Relaxed surfaces of Zn2TeSe (P-4m2)

Miller indices refer to the conventional cell with roughly a = 4.2 Å, c = 6.0 Å. A slab's termination, or an adsorbate's site, needn't be the most stable one. Unless it was free, the lattice is the bulk crystal's, which may come from another functional.

A (100) slab (4 Se, 4 Te and 8 Zn atoms), relaxed in r2SCAN with the first 8 atoms held:
16
Lattice="4.1727 0 0 0 5.8772 0 0 0 28.8643" pbc="T T F"
Se 2.086 2.939 11.303
Zn 0 4.3 11.303
Te 0 0 13.389
Zn 2.086 1.577 13.389
Se 2.086 2.939 15.475
Zn 0 4.3 15.475
Te 0 0 17.562
Zn 2.086 1.577 17.562
Se 2.086 2.804 7.068
Zn 0 3.894 7.573
Te 0 0.01 9.202
Zn 2.086 1.597 9.193
Se 2.086 2.991 19.585
Zn 0 4.384 19.765
Zn 2.086 1.15 21.129
Te 0 5.798 21.975

A (112) slab (7 Se, 7 Te and 14 Zn atoms), relaxed in r2SCAN:
28
Lattice="5.901 0 0 0 8.3285 0 0 0 26.9048" pbc="T T F"
Te 0.061 4.205 6.917
Se 0.025 8.227 7.172
Zn 4.894 1.992 7.681
Zn 4.679 6.269 7.779
Zn 1.337 4.218 9.212
Zn 1.413 8.214 9.181
Te 2.87 2.072 9.275
Se 2.858 6.196 9.347
Se 5.836 4.118 11.317
Zn 4.375 6.131 11.334
Te 5.843 8.305 11.38
Zn 4.331 2.124 11.453
Zn 1.388 4.041 13.342
Se 2.87 2.04 13.452
Te 2.866 6.204 13.452
Zn 1.388 0.039 13.562
Zn 4.331 1.956 15.452
Te 5.843 4.103 15.524
Zn 4.375 6.278 15.571
Se 5.836 8.29 15.587
Te 2.87 2.007 17.63
Se 2.858 6.212 17.558
Zn 1.413 4.194 17.724
Zn 1.337 8.191 17.693
Zn 4.679 6.14 19.126
Zn 4.894 2.088 19.223
Se 0.025 4.182 19.733
Te 0.061 8.203 19.988

A (110) slab (5 Se, 5 Te and 10 Zn atoms), relaxed in r2SCAN:
20
Lattice="5.8772 0 0 0 5.901 0 0 0 29.0126" pbc="T T F"
Zn 4.411 1.348 8.429
Te 0.176 3.143 8.384
Se 2.758 5.743 8.702
Zn 1.543 1.56 10.068
Zn 4.334 4.365 10.068
Te 5.865 0.027 11.543
Se 2.95 2.951 11.577
Zn 4.298 1.475 13.049
Zn 1.582 4.454 13.015
Se 2.939 0.005 14.506
Te 0 2.977 14.506
Zn 1.579 1.475 15.964
Zn 4.295 4.454 15.997
Se 2.927 2.951 17.435
Te 0.012 0.027 17.469
Zn 4.334 1.56 18.944
Zn 1.543 4.365 18.944
Se 3.119 5.743 20.31
Zn 1.466 1.348 20.583
Te 5.702 3.143 20.629
